Relaxed structures: I4/mmm In(101) on Pnma CoB(001)

13 cells of In(101) on 8 of CoB(001), with [35-3] along [1-10]; the film is strained by +1.4% and −1.2% in the plane and +0.0% along its normal. The learned potential PET-MAD placed the film on the substrate, for up to three pairs of terminations. DFT then relaxed up to 6 Å on each side of the interface, with the rest of the substrate held and the rest of the film rigid, and the same atoms of each slab alone.

The interface (B96Co96In65), relaxed in r2SCAN+rVV10:
257
Lattice="6.082 10.2114 0 -6.082 10.2114 0 0 0 38.4" pbc="T T F"
Co -0.761 3.602 7.62
B -2.281 4.874 7.611
B 0.76 4.874 7.611
Co -3.802 8.708 7.62
Co -0.761 8.708 7.62
Co 2.28 8.708 7.62
B -5.322 9.979 7.611
B -2.281 9.979 7.611
B 0.76 9.979 7.611
B 3.801 9.979 7.611
Co -3.802 13.813 7.62
Co -0.761 13.813 7.62
Co 2.28 13.813 7.62
B -2.281 15.085 7.611
B 0.76 15.085 7.611
Co -0.761 18.919 7.62
B -0.762 5.453 8.221
B 2.279 5.453 8.221
B -3.803 10.559 8.221
B -0.762 10.559 8.221
B 2.279 10.559 8.221
B 5.32 10.559 8.221
B -0.762 15.665 8.221
B 2.279 15.665 8.221
Co 0.758 1.629 8.482
Co -2.283 6.735 8.482
Co 0.758 6.735 8.482
Co 3.799 6.735 8.482
Co -2.283 11.841 8.482
Co 0.758 11.841 8.482
Co 3.799 11.841 8.482
Co 0.758 16.947 8.482
B -0.761 2.75 9.438
B -3.802 7.856 9.438
B -0.761 7.856 9.438
B 2.28 7.856 9.438
B -3.802 12.961 9.438
B -0.761 12.961 9.438
B 2.28 12.961 9.438
B -0.761 18.067 9.438
Co -2.281 4.141 9.491
Co 0.76 4.141 9.491
Co -5.322 9.247 9.491
Co -2.281 9.247 9.491
Co 0.76 9.247 9.491
Co 3.801 9.247 9.491
Co -2.281 14.353 9.491
Co 0.76 14.353 9.491
B 0.76 2.349 10.407
Co -0.762 6.033 10.406
Co 2.279 6.033 10.406
B -2.281 7.454 10.407
B 0.76 7.454 10.407
B 3.801 7.454 10.407
Co -3.803 11.138 10.406
Co -0.762 11.138 10.406
Co 2.279 11.138 10.406
Co 5.32 11.138 10.406
B -2.281 12.56 10.407
B 0.76 12.56 10.407
B 3.801 12.56 10.407
Co -0.761 16.244 10.406
Co 2.279 16.244 10.406
B 0.76 17.666 10.407
Co -0.76 3.474 11.387
B -2.281 4.94 11.367
B 0.76 4.94 11.367
Co -3.801 8.58 11.387
Co -0.76 8.58 11.387
Co 2.281 8.579 11.387
B -5.322 10.046 11.367
B -2.281 10.046 11.367
B 0.76 10.046 11.367
B 3.801 10.046 11.367
Co -3.801 13.685 11.387
Co -0.76 13.685 11.387
Co 2.281 13.685 11.387
B -2.281 15.151 11.367
B 0.76 15.151 11.367
Co -0.76 18.791 11.387
Co 0.76 1.649 12.339
B -0.76 5.272 12.332
B 2.281 5.272 12.332
Co -2.281 6.754 12.339
Co 0.76 6.754 12.339
Co 3.801 6.754 12.339
B -3.801 10.377 12.332
B -0.76 10.377 12.332
B 2.281 10.377 12.332
B 5.322 10.377 12.332
Co -2.281 11.86 12.339
Co 0.76 11.86 12.339
Co 3.801 11.86 12.339
B -0.76 15.483 12.332
B 2.281 15.483 12.332
Co 0.76 16.966 12.339
B -0.76 2.719 13.298
Co -2.281 4.201 13.291
Co 0.76 4.201 13.291
B -3.801 7.824 13.298
B -0.76 7.824 13.298
B 2.281 7.824 13.298
Co -5.322 9.307 13.291
Co -2.281 9.307 13.291
Co 0.76 9.307 13.291
Co 3.801 9.307 13.291
B -3.801 12.93 13.298
B -0.76 12.93 13.298
B 2.281 12.93 13.298
Co -2.281 14.413 13.291
Co 0.76 14.413 13.291
B -0.76 18.036 13.298
B 0.76 2.388 14.269
Co -0.757 6.015 14.271
Co 2.281 6.015 14.273
B -2.277 7.493 14.267
B 0.761 7.494 14.272
B 3.8 7.493 14.273
Co -3.802 11.12 14.271
Co -0.759 11.12 14.274
Co 2.281 11.114 14.269
Co 5.32 11.121 14.273
B -2.281 12.598 14.269
B 0.761 12.598 14.27
B 3.8 12.599 14.269
Co -0.768 16.226 14.272
Co 2.28 16.229 14.268
B 0.755 17.704 14.266
Co -0.757 3.466 15.238
B -2.28 4.918 15.234
B 0.762 4.925 15.235
Co -3.803 8.571 15.231
Co -0.761 8.572 15.238
Co 2.281 8.566 15.239
B -5.324 10.021 15.24
B -2.282 10.019 15.242
B 0.764 10.025 15.242
B 3.799 10.026 15.243
Co -3.801 13.679 15.232
Co -0.764 13.673 15.238
Co 2.281 13.681 15.227
B -2.283 15.135 15.238
B 0.756 15.127 15.234
Co -0.762 18.783 15.238
Co 0.767 1.608 16.173
B -0.757 5.29 16.216
B 2.28 5.301 16.214
Co -2.269 6.719 16.169
Co 0.758 6.721 16.191
Co 3.798 6.719 16.199
B -3.804 10.405 16.216
B -0.762 10.392 16.216
B 2.285 10.392 16.22
B 5.321 10.395 16.214
Co -2.29 11.816 16.172
Co 0.775 11.827 16.175
Co 3.791 11.832 16.172
B -0.764 15.496 16.217
B 2.277 15.506 16.203
Co 0.74 16.929 16.164
Co -2.293 4.193 17.183
Co 0.774 4.204 17.178
B -3.803 7.87 17.163
B -0.766 7.931 17.249
Co -5.317 9.308 17.197
Co -2.294 9.303 17.199
Co 0.76 9.288 17.196
Co 3.802 9.272 17.194
B -3.801 13.019 17.241
B 2.282 13.014 17.218
Co -2.293 14.416 17.185
Co 0.769 14.388 17.182
B -0.761 18.132 17.25
B -0.766 2.844 17.257
B 2.28 7.915 17.255
B -0.756 13.05 17.261
B -2.282 12.586 18.048
B 0.758 2.384 18.054
Co -0.765 6.154 18.138
B 3.804 7.447 18.092
B -2.292 7.451 18.061
B 0.754 7.466 18.078
Co -0.76 11.272 18.062
Co 2.304 11.262 18.144
Co 5.325 11.272 18.065
B 0.766 12.561 18.079
B 3.804 12.585 18.077
Co 2.259 16.337 18.07
Co -0.744 16.356 18.146
B 0.76 17.672 18.055
Co 2.267 6.151 18.171
Co -3.813 11.262 18.16
In -3.817 8.949 19.524
In 0.723 4.572 19.73
In 4.025 9.77 19.732
In 0.622 9.881 19.743
In -2.31 4.708 19.75
In -2.261 14.792 19.754
In 0.775 14.774 19.763
In 0.536 1.368 20.29
In -2.126 11.516 20.255
In -1.161 7.505 20.449
In 2.268 7.348 20.512
In 2.465 12.357 20.501
In -0.23 17.569 20.461
In -3.605 8.069 22.453
In -2.252 13.503 22.549
In 0.76 3.841 22.62
In 2.026 9.742 22.692
In -2.349 5.083 22.787
In 5.126 9.163 22.782
In -1.061 10.085 22.759
In 0.725 12.848 22.838
In -4.303 11 22.916
In 4.36 12.176 22.871
In 0.623 15.842 22.895
In 3.585 6.275 23.023
In 0.322 6.894 23.064
In -0.524 3.317 25.583
In 1.816 5.673 25.583
In -1.459 6.459 25.583
In 4.155 8.03 25.583
In 0.88 8.815 25.583
In -2.395 9.601 25.583
In -5.67 10.386 25.583
In 3.219 11.172 25.583
In -0.056 11.957 25.583
In -3.331 12.743 25.583
In 2.283 14.314 25.583
In -0.992 15.099 25.583
In 1.348 17.456 25.583
In 0.908 2.009 28.21
In -0.028 5.151 28.21
In -3.303 5.936 28.21
In 2.311 7.507 28.21
In -0.964 8.293 28.21
In -4.239 9.078 28.21
In 4.651 9.864 28.21
In 1.376 10.649 28.21
In -1.899 11.435 28.21
In 3.715 13.006 28.21
In 0.44 13.791 28.21
In -2.835 14.577 28.21
In -0.496 16.933 28.21
In 1.406 3.859 30.913
In -1.869 4.644 30.913
In 0.471 7.001 30.913
In -2.804 7.786 30.913
In 2.81 9.357 30.913
In -0.465 10.142 30.913
In -3.74 10.928 30.913
In 5.149 11.713 30.913
In 1.874 12.499 30.913
In -1.401 13.284 30.913
In 0.939 15.641 30.913
In -2.336 16.426 30.913
In 0.003 18.783 30.913

The strained slab of I4/mmm In(101) alone (In65), relaxed in r2SCAN+rVV10:
65
Lattice="6.082 10.2114 0 -6.082 10.2114 0 0 0 24" pbc="T T F"
In 0.607 1.93 6.696
In -0.325 5.077 6.695
In 2.013 7.436 6.684
In -1.268 8.217 6.68
In -4.529 8.996 6.688
In 4.361 9.776 6.694
In 1.071 10.569 6.684
In -2.202 11.367 6.679
In 3.419 12.912 6.695
In 0.145 13.712 6.679
In -3.134 14.503 6.69
In 2.487 16.056 6.681
In -0.791 16.851 6.684
In 1.108 3.789 9.383
In -2.17 4.554 9.383
In 3.454 6.15 9.379
In 0.174 6.933 9.379
In -3.098 7.693 9.379
In 2.504 9.284 9.38
In -0.781 10.069 9.374
In -4.033 10.844 9.377
In 4.855 11.631 9.382
In 1.561 12.414 9.378
In -1.709 13.213 9.378
In 0.644 15.553 9.375
In -0.286 18.699 9.382
In -0.723 3.275 11.991
In 1.616 5.631 11.991
In -1.659 6.417 11.991
In 3.955 7.987 11.991
In 0.681 8.773 11.991
In -2.594 9.559 11.991
In -5.869 10.344 11.991
In 3.02 11.13 11.991
In -0.255 11.915 11.991
In -3.53 12.7 11.991
In 2.084 14.271 11.991
In -1.191 15.057 11.991
In 1.148 17.413 11.991
In 0.708 1.967 14.618
In -0.227 5.108 14.618
In -3.502 5.894 14.618
In 2.112 7.465 14.618
In -1.163 8.25 14.618
In -4.438 9.036 14.618
In 4.451 9.821 14.618
In 1.176 10.607 14.618
In -2.099 11.392 14.618
In 3.515 12.963 14.618
In 0.241 13.749 14.618
In -3.034 14.534 14.618
In -0.695 16.891 14.618
In 1.207 3.816 17.321
In -2.068 4.602 17.321
In 3.546 6.173 17.321
In 0.271 6.958 17.321
In -3.004 7.744 17.321
In 2.611 9.315 17.321
In -0.664 10.1 17.321
In -3.939 10.886 17.321
In 4.95 11.671 17.321
In 1.675 12.457 17.321
In -1.6 13.242 17.321
In 0.739 15.599 17.321
In -0.196 18.741 17.321

The interface (B96Co96In65), relaxed in r2SCAN+rVV10:
257
Lattice="6.082 10.2114 0 -6.082 10.2114 0 0 0 38.4" pbc="T T F"
B 0.76 2.393 7.598
Co -0.763 6.145 7.582
Co 2.278 6.145 7.582
B -2.281 7.498 7.598
B 0.76 7.498 7.598
B 3.801 7.498 7.598
Co -3.804 11.251 7.582
Co -0.763 11.251 7.582
Co 2.278 11.251 7.582
Co 5.319 11.251 7.582
B -2.281 12.604 7.598
B 0.76 12.604 7.598
B 3.801 12.604 7.598
Co -0.763 16.356 7.582
Co 2.278 16.356 7.582
B 0.76 17.71 7.598
Co -0.76 3.434 8.347
Co -3.801 8.54 8.347
Co -0.76 8.54 8.347
Co 2.281 8.54 8.347
Co -3.801 13.646 8.347
Co -0.76 13.646 8.347
Co 2.281 13.646 8.347
Co -0.76 18.751 8.347
B -2.281 4.901 8.361
B 0.76 4.901 8.361
B -5.322 10.006 8.361
B -2.281 10.006 8.361
B 0.76 10.006 8.361
B 3.801 10.006 8.361
B -2.281 15.112 8.361
B 0.76 15.112 8.361
Co 0.759 1.615 9.441
B -0.761 5.237 9.355
B 2.28 5.237 9.355
Co -2.282 6.721 9.441
Co 0.759 6.721 9.441
Co 3.8 6.721 9.441
B -3.802 10.343 9.355
B -0.761 10.343 9.355
B 2.28 10.343 9.355
B 5.321 10.343 9.355
Co -2.282 11.826 9.441
Co 0.759 11.826 9.441
Co 3.8 11.826 9.441
B -0.761 15.449 9.355
B 2.28 15.449 9.355
Co 0.759 16.932 9.441
B -0.761 2.729 10.348
Co -2.281 4.193 10.349
Co 0.76 4.193 10.349
B -3.802 7.835 10.348
B -0.761 7.835 10.348
B 2.28 7.835 10.348
Co -5.322 9.299 10.349
Co -2.281 9.299 10.349
Co 0.76 9.299 10.349
Co 3.801 9.299 10.349
B -3.802 12.941 10.348
B -0.761 12.941 10.348
B 2.28 12.941 10.348
Co -2.281 14.404 10.349
Co 0.76 14.404 10.349
B -0.761 18.047 10.348
B 0.761 2.384 11.316
Co -0.761 6.013 11.321
Co 2.28 6.013 11.321
B -2.28 7.49 11.316
B 0.761 7.49 11.316
B 3.802 7.49 11.316
Co -3.802 11.119 11.321
Co -0.761 11.119 11.321
Co 2.28 11.119 11.321
Co 5.321 11.119 11.321
B -2.28 12.596 11.316
B 0.761 12.596 11.316
B 3.802 12.596 11.316
Co -0.761 16.225 11.321
Co 2.28 16.224 11.321
B 0.761 17.701 11.316
Co -0.76 3.457 12.266
B -2.281 4.94 12.274
B 0.76 4.94 12.274
Co -3.801 8.563 12.266
Co -0.76 8.563 12.266
Co 2.281 8.563 12.266
B -5.322 10.046 12.274
B -2.281 10.046 12.274
B 0.76 10.046 12.274
B 3.801 10.046 12.274
Co -3.801 13.669 12.266
Co -0.76 13.669 12.266
Co 2.281 13.669 12.266
B -2.281 15.151 12.274
B 0.76 15.151 12.274
Co -0.76 18.774 12.266
B -0.76 5.272 13.248
B 2.281 5.272 13.248
B -3.801 10.377 13.248
B -0.76 10.377 13.248
B 2.281 10.377 13.248
B 5.322 10.377 13.248
B -0.76 15.483 13.248
B 2.281 15.483 13.248
Co 0.76 1.649 13.255
Co -2.281 6.754 13.255
Co 0.76 6.754 13.255
Co 3.801 6.754 13.255
Co -2.281 11.86 13.255
Co 0.76 11.86 13.255
Co 3.801 11.86 13.255
Co 0.76 16.966 13.255
B -0.751 2.724 14.21
Co -2.272 4.207 14.203
Co 0.761 4.214 14.21
B -3.802 7.825 14.202
B -0.767 7.822 14.198
B 2.28 7.832 14.206
Co -5.319 9.312 14.202
Co -2.285 9.313 14.201
Co 0.757 9.317 14.202
Co 3.802 9.316 14.203
B -3.799 12.94 14.213
B -0.767 12.939 14.21
B 2.281 12.929 14.194
Co -2.279 14.429 14.21
Co 0.755 14.421 14.204
B -0.756 18.032 14.2
B 0.765 2.388 15.195
Co -0.769 6.016 15.21
Co 2.279 6.024 15.203
B -2.291 7.485 15.183
B 0.753 7.496 15.173
B 3.803 7.495 15.176
Co -3.798 11.132 15.199
Co -0.777 11.12 15.181
Co 2.274 11.129 15.205
Co 5.336 11.117 15.182
B -2.279 12.603 15.196
B 0.739 12.596 15.178
B 3.822 12.593 15.176
Co -0.749 16.229 15.212
Co 2.281 16.222 15.19
B 0.768 17.698 15.188
Co -0.746 3.485 16.132
Co -3.8 8.578 16.112
Co -0.776 8.556 16.106
Co 2.274 8.589 16.106
Co 2.284 13.646 16.082
Co -3.798 13.691 16.125
Co -0.763 13.71 16.133
Co -0.753 18.769 16.109
B -2.274 4.959 16.175
B 0.756 4.977 16.18
B -5.317 10.088 16.159
B -2.288 10.093 16.157
B 0.765 10.069 16.157
B 3.788 10.062 16.158
B -2.274 15.194 16.18
B 0.761 15.178 16.182
B 2.279 5.332 17.133
B -0.769 10.345 17.074
B 5.321 10.341 17.082
B -3.8 10.383 17.101
B 2.288 15.462 17.077
Co 0.753 1.679 17.226
B -0.78 5.287 17.164
Co -2.313 6.781 17.195
Co 0.729 6.782 17.17
Co 3.816 6.782 17.17
B 2.273 10.469 17.167
Co 3.883 11.85 17.152
Co -2.255 11.901 17.247
Co 0.661 11.86 17.174
B -0.735 15.512 17.171
Co 0.795 16.996 17.202
B 2.282 12.722 17.831
B 2.264 7.795 17.936
B -0.743 2.787 17.983
Co -2.36 4.033 18.042
B -0.784 7.807 17.951
B -3.796 7.907 17.977
Co 0.754 9.223 18.024
Co 3.765 9.218 18.032
B -3.797 12.964 17.97
B -0.765 13.068 17.999
B -0.753 18.028 17.951
Co 0.801 4.192 18.087
Co -5.33 9.26 18.069
Co -2.273 9.265 18.073
Co 0.883 14.268 18.052
Co -2.305 14.414 18.078
In -0.673 11.021 19.549
In -3.827 10.859 19.63
In 5.208 10.916 19.576
In 2.466 15.984 19.556
In 0.757 6.496 19.78
In 3.705 6.753 19.817
In 2.254 9.984 20.069
In -0.846 3.84 20.236
In 2.233 13.015 20.225
In -0.6 14.529 20.194
In 0.433 17.97 20.226
In -1.776 8.02 20.346
In -3.742 13.933 20.293
In -0.906 12.113 22.412
In 4.745 10.776 22.631
In -4.167 11.609 22.65
In -3.063 5.944 22.765
In 0.247 6.745 22.843
In 3.653 7.618 22.779
In 1.283 9.784 22.937
In -2.044 9.211 23.04
In -0.127 15.343 23.016
In -0.623 3.621 23.094
In 2.683 4.547 23.073
In 2.217 12.894 23.139
In 0.835 18.675 23.052
In -0.118 1.664 25.649
In 0.817 4.806 25.649
In -1.522 7.162 25.649
In 1.753 7.948 25.649
In 5.028 8.733 25.649
In -3.861 9.519 25.649
In -0.586 10.304 25.649
In 2.689 11.09 25.649
In -2.926 12.661 25.649
In 0.349 13.446 25.649
In 3.624 14.232 25.649
In -1.99 15.803 25.649
In 1.285 16.588 25.649
In 1.313 2.972 28.276
In -1.026 5.328 28.276
In 2.249 6.114 28.276
In -3.365 7.685 28.276
In -0.091 8.47 28.276
In 3.184 9.256 28.276
In -5.705 10.041 28.276
In -2.43 10.827 28.276
In 0.845 11.612 28.276
In 4.12 12.398 28.276
In -1.494 13.969 28.276
In 1.781 14.754 28.276
In -0.558 17.111 28.276
In -0.528 3.479 30.979
In -2.867 5.835 30.979
In 0.408 6.621 30.979
In 3.683 7.406 30.979
In -1.931 8.977 30.979
In 1.344 9.763 30.979
In 4.619 10.548 30.979
In -4.27 11.334 30.979
In -0.995 12.119 30.979
In 2.279 12.905 30.979
In -3.335 14.476 30.979
In -0.06 15.261 30.979
In 0.876 18.403 30.979
